Relaxed structures: Ni3Al with Cu on 5 of 15 Ni sites and Sn on 2 of 5 Al sites

The cell and atoms relaxed within their starting symmetry. The learned potential PET-MAD chose the sites of any additives.

The crystal (Al3Cu5Ni10Sn2), relaxed in r2SCAN:
{"group": "C2/m", "cell": {"a": 14.691, "b": 5.273, "c": 6.285, "beta": 102.0}, "sites": [["Al", "2d", 0, 0.5, 0.5], ["Al", "4i", 0.0995, 0, 0.9072], ["Cu", "2c", 0, 0, 0.5], ["Cu", "4i", 0.0977, 0.5, 0.9001], ["Cu", "4i", 0.1968, 0, 0.294], ["Ni", "4e", 0.25, 0.25, 0], ["Ni", "8j", 0.0454, 0.2449, 0.2002], ["Ni", "8j", 0.1444, 0.2487, 0.6095], ["Sn", "4i", 0.1987, 0.5, 0.3056]]}
